Relaxed surfaces of Bi3AsS6 (P21/m)

Miller indices refer to the conventional cell with roughly a = 12.0 Å, b = 3.9 Å, c = 12.3 Å, beta = 108.2°. A slab's termination, or an adsorbate's site, needn't be the most stable one. Unless it was free, the lattice is the bulk crystal's, which may come from another functional.

A (10-2) slab (4 As, 12 Bi and 24 S atoms), relaxed in r2SCAN+rVV10 with the first 18 atoms held:
40
Lattice="3.8169 0 0 0 22.5086 0 0 0 24.0899" pbc="T T F"
Bi 2.863 1.103 9.952
S 2.863 20.458 10.113
S 0.954 9.54 10.443
Bi 0.954 18.474 10.542
S 2.863 12.721 10.598
As 0.954 14.235 10.582
S 2.863 16.477 10.609
S 2.863 5.696 10.799
S 0.954 2.392 11.221
S 2.863 22.326 12.869
S 0.954 19.022 13.291
Bi 2.863 6.244 13.548
S 0.954 8.241 13.481
As 2.863 10.483 13.507
S 0.954 11.997 13.492
S 2.863 15.178 13.647
S 0.954 4.259 13.977
Bi 0.954 1.106 14.137
S 2.863 9.97 7.096
S 0.954 6.607 7.513
S 0.954 22.139 7.745
S 0.954 18.36 7.772
As 2.863 20.627 7.86
S 2.863 2.824 7.961
Bi 2.863 16.394 7.966
S 0.954 14.404 8.314
Bi 0.954 11.134 8.488
Bi 2.863 7.857 9.023
Bi 0.954 4.444 9.126
Bi 2.863 20.274 14.963
Bi 0.954 16.86 15.067
Bi 2.863 13.584 15.602
S 2.863 10.314 15.776
Bi 0.954 8.324 16.123
S 0.954 21.894 16.129
As 0.954 4.091 16.23
S 2.863 2.579 16.345
S 2.863 6.358 16.318
S 2.863 18.111 16.577
S 0.954 14.748 16.994

A (001) slab (2 As, 6 Bi and 12 S atoms), relaxed in r2SCAN+rVV10 with the first 7 atoms held:
20
Lattice="3.8169 0 0 0 11.6108 0 0 0 24.8662" pbc="T T F"
Bi 0.954 9.126 10.785
S 0.954 6.391 11.066
Bi 2.863 0.758 11.756
S 2.863 9.924 12.622
S 2.863 3.592 13.147
Bi 0.954 5.535 13.736
S 0.954 1.019 14.302
S 0.954 5.295 7.172
Bi 0.954 2.93 8.11
S 2.863 8.853 8.73
Bi 2.863 6.275 9.024
S 2.863 3.328 9.809
S 0.954 0.258 9.977
S 2.863 7.331 14.776
As 2.863 2.363 15.044
As 0.954 9.658 16.109
S 0.954 4.364 16.179
S 2.863 10.866 16.903
Bi 2.863 6.273 17.09
S 0.954 8.151 17.837

A (10-2) slab (6 As, 18 Bi and 36 S atoms), relaxed in r2SCAN+rVV10 with the first 22 atoms held:
60
Lattice="3.8169 0 0 0 22.5086 0 0 0 29.7284" pbc="T T F"
S 0.954 2.392 11.221
S 2.863 22.326 12.869
S 0.954 19.022 13.291
Bi 2.863 6.244 13.548
S 0.954 8.241 13.481
As 2.863 10.483 13.507
S 0.954 11.997 13.492
S 2.863 15.178 13.647
S 0.954 4.259 13.977
Bi 0.954 1.106 14.137
Bi 0.954 16.768 14.865
Bi 2.863 20.309 14.863
Bi 2.863 13.462 15.591
S 2.863 10.309 15.752
S 0.954 21.899 16.081
S 2.863 2.571 16.236
As 0.954 4.085 16.221
S 2.863 6.327 16.247
Bi 0.954 8.324 16.18
S 2.863 18.055 16.437
S 0.954 14.751 16.86
S 2.863 12.177 18.507
S 2.863 9.86 6.831
S 0.954 6.465 7.353
S 0.954 22.111 7.686
S 0.954 18.309 7.77
As 2.863 20.617 7.815
S 2.863 2.87 7.907
Bi 2.863 16.315 7.857
Bi 0.954 11.004 8.221
S 0.954 14.293 8.22
Bi 2.863 7.781 8.835
Bi 0.954 4.501 9.122
Bi 2.863 1.211 9.866
S 2.863 20.466 10.077
S 0.954 9.42 10.196
S 2.863 16.408 10.415
S 2.863 12.479 10.469
As 0.954 13.971 10.479
Bi 0.954 18.493 10.507
S 2.863 5.787 10.738
S 0.954 8.781 18.99
As 2.863 0.597 19.25
Bi 2.863 18.584 19.221
S 0.954 2.089 19.259
S 0.954 20.669 19.314
S 2.863 5.148 19.532
S 0.954 16.611 19.652
Bi 0.954 13.357 19.862
Bi 2.863 10.067 20.607
Bi 0.954 6.788 20.894
S 2.863 0.276 21.508
Bi 2.863 3.564 21.508
S 0.954 11.698 21.821
As 0.954 16.46 21.913
Bi 0.954 20.762 21.871
S 2.863 14.966 22.042
S 2.863 18.768 21.959
S 2.863 8.103 22.376
S 0.954 4.708 22.897
